Relaxed crystal structures

InVO4 (C2/m), relaxed in r2SCAN:
{"group": "C2/m", "cell": {"a": 10.307, "b": 9.429, "c": 7.056, "beta": 104.79}, "sites": [["In", "4g", 0, 0.1875, 0], ["In", "4i", 0.2112, 0, 0.3684], ["V", "4h", 0, 0.252, 0.5], ["V", "4i", 0.2732, 0, 0.9049], ["O", "4i", 0.1412, 0, 0.0388], ["O", "4i", 0.2063, 0, 0.662], ["O", "8j", 0.048, 0.1553, 0.313], ["O", "8j", 0.1324, 0.3498, 0.608], ["O", "8j", 0.1403, 0.3511, 0.0273]]}

LaV3O9 (C2221), relaxed in HSEsol:
{"group": "C222_1", "cell": {"a": 11.946, "b": 8.955, "c": 7.734}, "sites": [["La", "4b", 0, 0.1129, 0.25], ["V", "8c", 0.1794, 0.4808, 0.216], ["V", "4b", 0, 0.75, 0.25], ["O", "4a", 0.6426, 0, 0], ["O", "8c", 0.1114, 0.6364, 0.3086], ["O", "8c", 0.0187, 0.8604, 0.0812], ["O", "8c", 0.1293, 0.3218, 0.2853], ["O", "8c", 0.314, 0.4958, 0.2387]]}
